Relaxed structures from a DFT study of an N vacancy near the interface of Si3N4 on the polar faces of GaN

They can include metastable forms and reference structures, such as a clean host or a free molecule. Learned potentials proposed many of the starting structures, and made any amorphous part.

A periodic cell (Ga75H21N145Si50, charge +2, net moment 1 μB), relaxed in r2SCAN:
291
Lattice="11.4786 0 0 -0.4415 11.4701 0 -0.2932 -0.2245 23.9293" pbc="T T T"
H 7.183 10.334 0.019
N 10.156 1.226 0.437
N 0.024 6.623 0.545
N 9.179 4.397 0.684
N 6.119 4.983 0.75
N 6.98 1.971 0.784
N 3.832 2.716 0.837
N 0.75 3.562 0.836
N 2.159 8.864 0.814
N 10.527 9.635 0.764
N 4.3 11.097 0.791
N 1.675 0.448 0.922
N 3.038 5.78 0.942
N 8.287 7.355 0.911
N 5.249 8.085 0.873
N 7.401 10.411 1.002
Ga 8.723 2.501 1.242
Ga 10.11 7.841 1.333
Ga 9.214 10.973 1.3
Ga 0.354 1.703 1.373
Ga 5.691 3.18 1.406
Ga 10.934 4.876 1.417
Ga 7.839 5.561 1.446
Ga 4.782 6.275 1.405
Ga 1.738 7.061 1.375
Ga 0.817 10.16 1.375
Ga 6.527 0.286 1.455
Ga 3.401 0.912 1.467
Ga 2.556 4.046 1.469
Ga 6.988 8.622 1.542
Ga 3.909 9.344 1.488
N 0.337 1.755 3.335
N 8.776 2.52 3.258
N 10.949 4.845 3.332
N 1.677 7.103 3.341
N 10.086 7.858 3.296
N 0.797 10.137 3.342
N 9.2 10.948 3.281
N 6.516 0.215 3.399
N 3.456 0.963 3.405
N 5.637 3.276 3.361
N 2.553 4.021 3.398
N 7.854 5.561 3.366
N 4.791 6.328 3.365
N 6.98 8.623 3.445
N 3.892 9.376 3.403
Ga 1.662 0.465 3.983
Ga 10.061 1.25 3.975
Ga 6.995 2.014 3.958
Ga 3.89 2.755 4.024
Ga 0.78 3.531 3.994
Ga 9.189 4.282 3.975
Ga 6.086 5.043 4.015
Ga 3.009 5.822 3.988
Ga -0.077 6.614 4.005
Ga 8.327 7.346 4.003
Ga 5.213 8.098 4.049
Ga 2.109 8.879 4.014
Ga 10.504 9.658 3.959
Ga 7.433 10.437 3.992
Ga 4.332 11.168 4.048
N 10.06 1.251 5.931
N 6.981 2.014 5.925
N 0.789 3.544 5.94
N 9.191 4.301 5.926
N 3.001 5.829 5.944
N -0.086 6.604 5.947
N 8.312 7.362 5.942
N 10.5 9.666 5.921
N 7.42 10.431 5.941
N 1.662 0.481 5.952
N 3.879 2.774 5.967
N 6.086 5.059 5.955
N 5.202 8.112 5.981
N 2.108 8.897 5.961
N 4.321 11.18 5.984
Ga 6.536 0.234 6.587
Ga 3.433 0.994 6.592
Ga 0.342 1.768 6.585
Ga 8.735 2.522 6.577
Ga 5.65 3.272 6.591
Ga 2.554 4.05 6.601
Ga 10.953 4.816 6.585
Ga 7.856 5.574 6.56
Ga 4.761 6.324 6.609
Ga 1.686 7.104 6.583
Ga 10.07 7.887 6.573
Ga 6.977 8.644 6.571
Ga 3.878 9.394 6.596
Ga 0.78 10.171 6.592
Ga 9.177 10.941 6.571
N 6.515 0.23 8.548
N 3.435 1.009 8.541
N 0.34 1.787 8.548
N 8.729 2.534 8.529
N 5.64 3.273 8.542
N 10.965 4.831 8.538
N 7.846 5.588 8.498
N 1.689 7.116 8.53
N 10.065 7.906 8.521
N 6.963 8.651 8.519
N 3.874 9.392 8.538
N 9.158 10.952 8.526
N 2.552 4.056 8.56
N 4.758 6.322 8.56
N 0.776 10.178 8.586
Ga 9.179 4.335 9.128
Ga -0.08 6.633 9.143
Ga 8.291 7.37 9.122
Ga 1.677 0.531 9.154
Ga 10.051 1.262 9.166
Ga 6.966 2.012 9.181
Ga 3.876 2.789 9.214
Ga 0.804 3.559 9.232
Ga 6.1 5.048 9.17
Ga 2.985 5.835 9.217
Ga 5.205 8.115 9.157
Ga 2.128 8.88 9.162
Ga 10.45 9.687 9.166
Ga 7.397 10.427 9.175
Ga 4.293 11.179 9.166
N 8.301 7.394 11.041
N 1.669 0.53 11.127
N 10.036 1.272 11.106
N 9.186 4.38 11.054
N 6.108 5.019 11.127
N -0.072 6.686 11.071
N 5.194 8.098 11.105
N 7.38 10.422 11.144
N 4.246 11.141 11.103
N 6.972 1.996 11.151
N 3.869 2.791 11.171
N 0.807 3.574 11.231
N 2.964 5.865 11.172
N 2.108 8.909 11.173
N 10.432 9.751 11.205
Ga 0.768 10.211 11.428
Ga 6.444 0.198 11.717
Ga 8.755 2.6 11.683
Ga 10.949 4.911 11.663
Ga 7.847 5.637 11.739
Ga 4.767 6.292 11.727
Ga 10.045 7.908 11.727
Ga 6.965 8.615 11.714
Ga 3.437 0.996 11.839
Ga 0.308 1.77 11.823
Ga 5.643 3.241 11.779
Ga 3.9 9.353 11.78
Ga 9.066 11.043 11.834
Ga 2.586 4.092 11.932
Ga 1.649 7.131 11.856
H 3.52 1.01 13.406
H 0.258 1.497 13.351
N 9.007 2.941 13.532
N 6.122 0.034 13.562
N 10.84 5.237 13.61
N 4.986 6.149 13.623
N 9.97 7.844 13.625
N 6.968 8.29 13.606
N 8.102 5.758 13.659
N 2.966 4.301 13.805
N 1.362 7.36 13.776
N 3.997 8.781 13.825
N 9.06 -0.048 13.898
N 5.605 3.144 13.883
H 0.039 4.574 14.018
H 6.58 3.416 14.069
Si 9.193 4.559 14.098
Si 8.386 7.414 14.165
Si 5.475 7.647 14.228
H 4.272 9.707 14.194
Si -0.234 6.896 14.292
H 0.511 2.627 14.419
Si 4.571 4.673 14.37
H 9.359 10.896 14.405
Si 5.709 1.359 14.637
Si 6.995 11.152 14.614
Si 8.919 1.685 14.682
Si 2.397 8.381 14.706
N 0.615 3.337 15.148
N 7.351 1.359 15.289
Si 2.219 3.882 15.275
N 1.682 0.61 15.433
Si 1.13 10.348 15.386
N 10.843 10.467 15.656
N 10.216 1.734 15.835
N 3.415 2.709 15.833
N 9.267 4.242 15.753
N 4.737 0.444 15.923
N 5.716 7.643 15.928
N 8.485 7.835 15.872
N 6.63 10.16 15.935
N -0.37 6.787 16.036
N 4.723 4.828 16.099
Si 0.015 0.67 16.175
Si 10.686 3.369 16.174
Si 3.098 1.136 16.264
N 2.85 7.942 16.322
H 9.1 5.005 16.397
N 1.974 5.228 16.405
Si 7.069 8.574 16.462
Si 9.815 7.558 16.922
Si 5.325 10.842 16.949
Si 4.566 3.328 16.987
Si 4.446 7.886 16.986
H 6.482 2.075 17.111
N 1.368 9.99 17.106
Si 3.466 5.382 17.224
Si 0.521 5.723 17.163
Si -0.312 10.133 17.34
N -0.366 4.163 17.612
N 4.308 9.547 17.579
N 5.724 2.351 17.739
H 6.841 6.005 17.847
Si 2.591 9.104 17.753
N -0.135 0.268 17.942
N 2.591 1.333 17.892
N 10.314 8.873 17.971
N 9.427 6.388 18.102
N 6.884 0.102 18.199
N 3.511 3.973 18.199
N 4.135 6.644 18.162
N 7.109 8.742 18.172
H 2.091 0.563 18.31
N 0.642 6.712 18.615
H 8.75 2.106 18.659
Si 7.953 5.95 18.809
Si 2.696 2.692 18.925
Si 7.399 10.336 18.905
Si 10.088 3.848 19.046
N 9.67 2.17 19.087
Si 5.923 1.246 19.174
Si 10.391 0.65 19.372
N 8.383 4.386 19.355
Si 10.596 6.477 19.387
N 2.181 8.775 19.446
N 9.01 10.642 19.511
Si 6.53 8.095 19.742
Si 10.131 9.259 19.671
Si 4.317 6.233 19.873
N 4.998 -0.118 19.974
N 1.343 2.985 19.984
Si 1.636 7.209 19.995
N 3.863 2.243 20.085
N 10.967 4.933 20.081
N 5.46 4.858 20.192
N 2.598 5.805 20.312
N 7.525 6.825 20.258
N 9.93 7.729 20.341
N 4.93 7.888 20.321
N 6.668 9.723 20.34
N 6.427 2.432 20.395
Si 7.137 3.998 20.449
N 2.164 0.276 20.516
Si 1.164 4.61 20.624
N -0.005 9.852 20.624
Si 1.743 10.02 20.639
Si 3.796 0.7 20.8
Si 4.917 3.322 20.759
Si 4.808 9.697 20.837
N 11.003 0.909 21.117
Si 1.144 1.554 21.053
H -0.365 10.688 21.105
Si 8.715 7.337 21.481
H 0.19 8.196 21.546
N 0.728 7.329 21.596
N 3.16 9.849 21.732
Si 7.289 10.063 21.934
N 8.38 0.258 22.145
N 7.367 4.279 22.185
N 0.798 4.795 22.339
N 8.234 8.713 22.336
N 4.503 3.62 22.409
N 9.563 5.987 22.366
N 5.558 10.126 22.433
H 7.575 0.8 22.482
N 4.091 0.923 22.478
Si 9.812 1.235 22.476
N 10.123 3.009 22.516
N 1.667 2.246 22.559
H 5.486 6.108 22.552
Si -0.155 6.204 22.655
Si 8.971 4.371 22.839
Si 5.786 4.71 22.924
Si 3.432 2.383 23.045
Si 0.371 3.317 23.04
Si 4.075 10.816 22.973
H 1.929 8.631 23.721
H 10.149 9.386 23.672
H 7.94 7.298 23.829
H 4.997 7.925 23.783

A periodic cell (Ga75H21N145Si50, charge +3), relaxed in r2SCAN:
291
Lattice="11.4786 0 0 -0.4415 11.4701 0 -0.2932 -0.2245 23.9293" pbc="T T T"
H 7.189 10.326 0.023
N 10.157 1.226 0.437
N 0.027 6.624 0.545
N 9.18 4.397 0.684
N 6.983 1.969 0.796
N 3.834 2.717 0.839
N 0.752 3.561 0.837
N 6.121 4.983 0.753
N 2.161 8.864 0.821
N 10.53 9.636 0.77
N 4.3 11.099 0.795
N 1.677 0.448 0.899
N 3.042 5.78 0.906
N 8.292 7.354 0.916
N 5.253 8.085 0.878
N 7.404 10.409 1.006
Ga 8.732 2.501 1.25
Ga 10.116 7.843 1.343
Ga 9.219 10.97 1.308
Ga 0.366 1.696 1.376
Ga 5.688 3.182 1.413
Ga 10.939 4.876 1.422
Ga 4.766 6.275 1.407
Ga 1.756 7.052 1.376
Ga 0.823 10.168 1.381
Ga 6.527 0.279 1.464
Ga 3.39 0.911 1.471
Ga 2.564 4.065 1.468
Ga 7.84 5.562 1.453
Ga 6.989 8.618 1.55
Ga 3.91 9.341 1.494
N 0.339 1.756 3.337
N 8.777 2.52 3.258
N 10.951 4.845 3.334
N 1.68 7.103 3.345
N 10.089 7.859 3.301
N 0.8 10.14 3.349
N 9.202 10.949 3.284
N 6.519 0.216 3.403
N 3.456 0.965 3.408
N 5.641 3.275 3.364
N 2.555 4.023 3.4
N 7.857 5.561 3.37
N 4.795 6.329 3.369
N 3.894 9.377 3.408
N 6.983 8.623 3.451
Ga 1.663 0.466 3.988
Ga 10.064 1.249 3.977
Ga 6.998 2.014 3.964
Ga 3.89 2.756 4.024
Ga 0.784 3.532 3.994
Ga 9.192 4.283 3.978
Ga 6.088 5.046 4.018
Ga 3.011 5.824 3.99
Ga -0.072 6.615 4.007
Ga 8.33 7.347 4.006
Ga 2.11 8.879 4.016
Ga 10.508 9.659 3.962
Ga 7.436 10.436 3.996
Ga 4.333 11.169 4.05
Ga 5.215 8.097 4.053
N 10.063 1.253 5.933
N 6.984 2.015 5.929
N 0.792 3.545 5.942
N 9.194 4.302 5.928
N 3.004 5.831 5.947
N -0.084 6.605 5.95
N 8.314 7.363 5.945
N 10.502 9.668 5.925
N 7.422 10.432 5.944
N 1.664 0.483 5.956
N 3.881 2.776 5.968
N 6.089 5.06 5.958
N 5.204 8.114 5.985
N 2.109 8.898 5.965
N 4.324 11.183 5.987
Ga 6.539 0.235 6.588
Ga 3.435 0.996 6.591
Ga 0.345 1.77 6.585
Ga 8.738 2.524 6.578
Ga 5.653 3.273 6.591
Ga 2.556 4.053 6.6
Ga 10.956 4.817 6.584
Ga 7.86 5.576 6.56
Ga 4.763 6.326 6.609
Ga 1.689 7.105 6.583
Ga 10.073 7.887 6.573
Ga 6.98 8.645 6.571
Ga 3.88 9.396 6.595
Ga 0.782 10.172 6.593
Ga 9.18 10.943 6.571
N 6.518 0.232 8.55
N 3.438 1.013 8.543
N 0.344 1.79 8.55
N 8.732 2.536 8.531
N 5.643 3.274 8.545
N 10.968 4.833 8.54
N 7.849 5.59 8.5
N 1.692 7.117 8.532
N 10.068 7.907 8.523
N 6.966 8.653 8.52
N 3.877 9.395 8.541
N 9.161 10.955 8.528
N 2.555 4.059 8.563
N 4.761 6.325 8.563
N 0.779 10.181 8.591
Ga 9.182 4.337 9.125
Ga -0.078 6.636 9.14
Ga 8.294 7.372 9.12
Ga 1.68 0.535 9.153
Ga 10.055 1.264 9.164
Ga 6.97 2.013 9.177
Ga 3.878 2.791 9.21
Ga 0.806 3.561 9.228
Ga 6.103 5.05 9.165
Ga 2.988 5.837 9.213
Ga 5.208 8.117 9.153
Ga 2.131 8.882 9.158
Ga 10.453 9.689 9.161
Ga 7.4 10.428 9.17
Ga 4.296 11.182 9.162
N 8.303 7.396 11.043
N 1.674 0.535 11.132
N 10.042 1.275 11.107
N 9.188 4.382 11.056
N 6.112 5.022 11.128
N -0.07 6.689 11.072
N 5.197 8.099 11.106
N 7.384 10.423 11.142
N 4.249 11.144 11.103
N 6.977 1.997 11.152
N 3.872 2.794 11.175
N 0.811 3.577 11.234
N 2.968 5.868 11.176
N 2.11 8.911 11.175
N 10.436 9.752 11.205
Ga 0.771 10.215 11.421
Ga 6.449 0.198 11.709
Ga 8.76 2.601 11.679
Ga 10.951 4.914 11.656
Ga 7.851 5.64 11.732
Ga 4.772 6.295 11.719
Ga 10.048 7.912 11.721
Ga 6.969 8.619 11.709
Ga 3.442 0.997 11.838
Ga 0.313 1.773 11.822
Ga 5.649 3.244 11.765
Ga 1.65 7.135 11.847
Ga 3.902 9.356 11.766
Ga 9.072 11.045 11.823
Ga 2.589 4.094 11.918
H 3.542 1.021 13.409
H 0.263 1.514 13.355
N 9.007 2.943 13.532
N 6.13 0.033 13.558
N 10.839 5.239 13.609
N 4.988 6.149 13.625
N 9.971 7.842 13.625
N 6.968 8.296 13.607
N 8.101 5.763 13.66
N 2.979 4.302 13.812
N 1.366 7.353 13.779
N 3.999 8.778 13.827
N 9.066 -0.047 13.897
N 5.612 3.145 13.89
H 0.037 4.575 14.011
H 6.591 3.415 14.066
Si 9.194 4.561 14.094
Si 8.386 7.418 14.163
Si 5.476 7.654 14.225
H 4.273 9.707 14.188
Si -0.234 6.894 14.289
H 0.513 2.638 14.416
Si 4.592 4.671 14.371
H 9.366 10.895 14.399
Si 5.726 1.362 14.622
Si 7.003 11.149 14.608
Si 8.925 1.683 14.675
Si 2.402 8.378 14.699
N 0.616 3.347 15.149
N 7.358 1.358 15.289
Si 2.213 3.895 15.28
N 1.685 0.607 15.428
Si 1.131 10.345 15.385
N 10.846 10.466 15.655
N 10.22 1.737 15.833
N 3.402 2.722 15.839
N 9.268 4.248 15.753
N 4.744 0.463 15.92
N 5.718 7.644 15.928
N 8.486 7.837 15.873
N 6.632 10.163 15.934
N -0.366 6.791 16.037
N 4.733 4.831 16.104
Si 0.015 0.671 16.172
Si 10.684 3.373 16.172
Si 3.098 1.138 16.252
N 2.852 7.936 16.325
H 9.1 5.013 16.394
N 1.98 5.235 16.42
Si 7.071 8.577 16.459
Si 9.816 7.562 16.921
Si 5.334 10.852 16.941
Si 4.569 3.332 16.981
Si 4.452 7.889 16.986
H 6.494 2.086 17.121
N 1.367 9.988 17.106
Si 3.479 5.393 17.229
Si 0.514 5.73 17.167
Si -0.313 10.135 17.339
N -0.367 4.169 17.611
N 4.3 9.557 17.562
N 5.713 2.337 17.733
H 6.845 6.007 17.843
Si 2.587 9.103 17.755
N -0.132 0.271 17.942
N 2.593 1.336 17.882
N 10.314 8.876 17.973
N 9.432 6.396 18.108
N 6.879 0.104 18.199
N 3.515 3.975 18.197
N 4.143 6.652 18.167
N 7.104 8.746 18.172
H 2.077 0.57 18.291
N 0.642 6.716 18.62
H 8.748 2.107 18.668
Si 7.956 5.952 18.804
Si 2.699 2.687 18.925
Si 7.398 10.34 18.907
Si 10.088 3.849 19.043
N 9.672 2.173 19.085
Si 5.909 1.237 19.177
Si 10.395 0.655 19.374
N 8.387 4.391 19.353
Si 10.598 6.482 19.394
N 2.184 8.775 19.446
N 9.009 10.649 19.508
Si 6.533 8.103 19.742
Si 10.127 9.27 19.667
Si 4.321 6.239 19.879
N 4.999 -0.126 19.975
N 1.354 2.985 19.984
Si 1.638 7.21 20
N 3.885 2.233 20.064
N 10.976 4.935 20.074
N 5.464 4.86 20.178
N 2.603 5.807 20.31
N 7.532 6.833 20.256
N 9.919 7.738 20.343
N 4.934 7.89 20.325
N 6.671 9.727 20.342
N 6.431 2.439 20.375
N 2.166 0.278 20.508
Si 7.146 4.005 20.451
Si 1.172 4.609 20.631
N -0.006 9.851 20.624
Si 1.743 10.022 20.642
Si 3.796 0.696 20.802
Si 4.918 3.326 20.757
Si 4.808 9.695 20.847
N 11.005 0.908 21.116
Si 1.145 1.553 21.056
H -0.37 10.682 21.115
Si 8.713 7.336 21.498
H 0.189 8.202 21.547
N 0.712 7.326 21.583
N 3.158 9.852 21.732
Si 7.287 10.069 21.94
N 8.378 0.262 22.145
N 7.368 4.277 22.182
N 0.793 4.793 22.334
N 8.226 8.714 22.338
N 4.508 3.615 22.402
N 9.564 5.984 22.36
N 5.555 10.131 22.433
H 7.579 0.797 22.506
N 4.094 0.926 22.474
Si 9.813 1.236 22.489
N 10.125 3.009 22.51
H 5.487 6.102 22.544
N 1.673 2.252 22.553
Si -0.155 6.202 22.669
Si 8.972 4.367 22.845
Si 5.785 4.709 22.935
Si 0.373 3.317 23.046
Si 4.074 10.819 22.983
Si 3.433 2.385 23.053
H 1.932 8.634 23.729
H 10.161 9.39 23.678
H 7.94 7.295 23.836
H 4.998 7.921 23.788

A periodic cell (Ga75H21N145Si50, charge +3), relaxed in r2SCAN:
291
Lattice="11.4786 0 0 -0.4415 11.4701 0 -0.2932 -0.2245 23.9293" pbc="T T T"
H 7.209 10.324 0.022
N 10.16 1.225 0.435
N 0.037 6.631 0.533
N 9.191 4.401 0.68
N 6.127 4.978 0.75
N 6.985 1.97 0.809
N 3.84 2.707 0.836
N 0.76 3.563 0.835
N 2.163 8.865 0.829
N 10.532 9.641 0.779
N 4.298 11.085 0.775
N 1.679 0.45 0.91
N 3.049 5.778 0.917
N 8.298 7.358 0.917
N 5.259 8.083 0.889
N 7.407 10.409 1.008
Ga 8.737 2.503 1.255
Ga 10.122 7.846 1.348
Ga 9.22 10.975 1.321
Ga 0.367 1.7 1.383
Ga 5.688 3.183 1.423
Ga 10.949 4.882 1.423
Ga 4.774 6.273 1.416
Ga 1.76 7.052 1.384
Ga 0.825 10.169 1.393
Ga 6.524 0.274 1.463
Ga 3.397 0.905 1.477
Ga 2.571 4.06 1.475
Ga 7.846 5.564 1.453
Ga 3.914 9.34 1.505
Ga 6.995 8.62 1.563
N 0.341 1.764 3.344
N 8.78 2.528 3.267
N 10.955 4.856 3.339
N 10.093 7.868 3.309
N 9.204 10.96 3.296
N 6.517 0.222 3.408
N 3.46 0.971 3.415
N 5.641 3.285 3.373
N 2.558 4.029 3.411
N 7.859 5.572 3.373
N 4.796 6.339 3.38
N 1.681 7.112 3.354
N 3.895 9.387 3.418
N 0.802 10.151 3.358
N 6.986 8.633 3.465
Ga 1.665 0.476 4.004
Ga 10.069 1.259 3.997
Ga 6.998 2.022 3.974
Ga 3.892 2.761 4.041
Ga 0.784 3.538 4.007
Ga 9.193 4.295 3.987
Ga 6.09 5.057 4.028
Ga 3.011 5.835 4.003
Ga -0.07 6.627 4.024
Ga 8.335 7.357 4.022
Ga 2.11 8.89 4.032
Ga 10.511 9.67 3.978
Ga 7.44 10.448 4.014
Ga 5.215 8.11 4.068
Ga 4.332 11.178 4.071
N 6.981 2.034 5.941
N 9.189 4.32 5.938
N 10.509 9.688 5.935
N 1.666 0.499 5.968
N 10.068 1.267 5.954
N 3.882 2.789 5.989
N 0.787 3.554 5.957
N 6.087 5.081 5.97
N 2.998 5.853 5.964
N -0.085 6.626 5.969
N 8.318 7.383 5.965
N 5.199 8.137 6.002
N 2.106 8.92 5.977
N 7.428 10.452 5.964
N 4.319 11.201 6.011
Ga 6.538 0.254 6.603
Ga 3.423 1.011 6.627
Ga 0.353 1.775 6.623
Ga 8.74 2.538 6.589
Ga 5.653 3.297 6.61
Ga 2.551 4.07 6.608
Ga 10.954 4.835 6.594
Ga 7.857 5.596 6.579
Ga 4.761 6.347 6.621
Ga 1.687 7.137 6.612
Ga 10.077 7.92 6.603
Ga 6.978 8.664 6.587
Ga 3.868 9.414 6.627
Ga 0.784 10.195 6.629
Ga 9.192 10.953 6.605
N 8.73 2.556 8.541
N 10.96 4.852 8.549
N 7.838 5.62 8.525
N 6.959 8.678 8.538
N 6.518 0.258 8.567
N 3.418 1.035 8.585
N 0.357 1.788 8.594
N 5.64 3.317 8.573
N 2.545 4.083 8.569
N 4.752 6.359 8.578
N 1.688 7.167 8.564
N 10.077 7.96 8.554
N 3.855 9.421 8.576
N 0.785 10.215 8.606
N 9.184 10.966 8.562
Ga 9.173 4.357 9.132
Ga -0.087 6.661 9.14
Ga 8.306 7.409 9.13
Ga 10.055 1.282 9.186
Ga 6.965 2.044 9.19
Ga 3.868 2.821 9.217
Ga 0.797 3.572 9.235
Ga 6.087 5.1 9.2
Ga 2.973 5.865 9.204
Ga 5.195 8.154 9.167
Ga 7.415 10.454 9.175
Ga 4.291 11.209 9.171
Ga 1.675 0.514 9.277
Ga 2.096 8.944 9.259
Ga 10.508 9.738 9.275
N 10.031 1.301 11.124
N 9.161 4.404 11.061
N -0.089 6.701 11.069
N 8.32 7.435 11.053
N 5.19 8.145 11.131
N 7.396 10.453 11.141
N 4.246 11.184 11.118
N 6.958 2.041 11.163
N 3.868 2.846 11.186
N 0.789 3.592 11.235
N 6.071 5.113 11.202
N 2.945 5.878 11.164
N 1.695 0.531 11.274
N 2.092 8.962 11.259
N 10.497 9.807 11.307
Ga 6.462 0.223 11.691
Ga 8.747 2.62 11.692
Ga 10.929 4.928 11.651
Ga 7.854 5.685 11.735
Ga 4.701 6.373 11.727
Ga 10.07 7.962 11.732
Ga 6.979 8.653 11.693
Ga 3.476 1.057 11.814
Ga 0.303 1.788 11.846
Ga 5.644 3.305 11.79
Ga 1.628 7.161 11.793
Ga 3.893 9.403 11.806
Ga 2.549 4.113 11.916
Ga 9.084 11.064 11.855
Ga 0.813 10.244 12.052
H 0.158 1.554 13.38
N 6.09 -0.037 13.513
H 3.966 1.237 13.477
N 8.953 2.962 13.548
N 10.812 5.203 13.6
N 10.045 7.809 13.635
N 7.019 8.272 13.581
N 8.07 5.781 13.667
N 5.566 3.277 13.831
N 2.891 4.269 13.817
N 4.517 6.384 13.807
N 1.45 7.19 13.762
N 4.054 8.794 13.845
N 8.999 0.003 13.906
H -0.012 4.512 13.994
H 6.529 3.496 14.106
Si 9.155 4.57 14.099
Si 8.446 7.415 14.16
Si -0.183 6.824 14.286
Si 5.545 7.775 14.261
H 0.413 2.618 14.422
Si 4.48 4.658 14.385
H 4.019 9.682 14.352
H 9.299 10.963 14.446
Si 5.495 1.293 14.501
Si 2.948 7.476 14.495
Si 6.942 11.184 14.593
Si 8.81 1.711 14.689
Si 0.823 10.494 14.878
N 7.198 1.385 15.217
N 0.535 3.32 15.162
Si 2.155 3.807 15.286
N 1.545 0.671 15.424
N 10.65 10.564 15.556
N 3.378 2.656 15.818
N 9.209 4.281 15.761
N 4.643 0.373 15.876
N 10.083 1.754 15.898
N 5.83 7.603 15.94
N 8.543 7.856 15.857
N 6.617 10.151 15.897
N -0.352 6.708 16.02
N 4.701 4.794 16.091
Si -0.089 0.704 16.192
Si 3.006 1.08 16.241
Si 10.599 3.374 16.181
N 3.023 7.638 16.212
N 1.955 5.136 16.44
H 9.052 5.052 16.397
Si 7.134 8.595 16.452
N 1.327 9.743 16.552
Si 9.855 7.516 16.896
Si 5.283 10.81 16.885
H 6.42 2.004 17.04
Si 4.531 3.283 16.957
Si 4.556 7.797 17.012
Si -0.27 10.069 17.127
Si 3.468 5.376 17.224
Si 0.494 5.65 17.16
Si 2.535 9.001 17.436
N 4.246 9.482 17.425
N 11.074 4.132 17.619
N 5.677 2.279 17.691
H 6.856 5.962 17.84
N -0.055 0.179 17.91
N 2.56 1.289 17.884
N 10.393 8.846 17.891
N 9.435 6.379 18.099
N 6.848 0.062 18.154
N 3.508 3.941 18.187
N 4.215 6.581 18.186
N 7.121 8.738 18.159
H 1.93 0.594 18.264
H 8.837 2.039 18.55
N 0.641 6.653 18.587
Si 7.967 5.916 18.8
Si 2.695 2.652 18.917
Si 7.396 10.334 18.879
Si 5.901 1.214 19.137
N 9.712 2.114 19.066
Si 10.096 3.804 19.061
N 2.124 8.792 19.227
Si 10.442 0.597 19.353
N 8.403 4.356 19.359
Si 10.605 6.45 19.384
N 9.024 10.617 19.446
Si 10.158 9.256 19.567
Si 6.554 8.094 19.731
N 4.999 -0.148 19.941
Si 4.349 6.21 19.89
Si 1.651 7.215 19.907
N 3.89 2.208 20.049
N 1.362 2.975 19.987
N 10.981 4.909 20.077
N 5.483 4.83 20.19
N 7.55 6.819 20.243
N 2.616 5.817 20.283
N 9.922 7.741 20.293
N 4.952 7.879 20.302
N 6.682 9.723 20.323
N 6.436 2.404 20.35
Si 7.155 3.964 20.449
N 2.163 0.273 20.484
N 0.014 9.832 20.537
Si 1.758 10.014 20.506
Si 1.187 4.606 20.623
Si 4.928 3.291 20.748
Si 3.797 0.669 20.78
Si 4.812 9.682 20.81
N 11.014 0.88 21.111
Si 1.149 1.537 21.055
H -0.357 10.603 21.107
N 0.711 7.32 21.515
Si 8.731 7.338 21.478
H 0.194 8.198 21.484
N 3.153 9.824 21.64
Si 7.287 10.059 21.927
N 8.383 0.249 22.134
N 7.381 4.25 22.179
N 0.812 4.793 22.329
N 9.58 5.985 22.341
N 8.234 8.707 22.322
N 4.521 3.583 22.396
N 5.546 10.107 22.408
H 7.578 0.798 22.458
N 4.083 0.895 22.457
Si 9.821 1.223 22.481
N 10.139 3.001 22.501
H 5.492 6.079 22.534
N 1.678 2.239 22.552
Si -0.136 6.205 22.649
Si 8.985 4.363 22.838
Si 5.793 4.687 22.929
Si 3.439 2.361 23.049
Si 0.386 3.315 23.043
Si 4.063 10.787 22.956
H 1.93 8.637 23.737
H 10.164 9.397 23.687
H 7.946 7.302 23.838
H 5.007 7.922 23.799
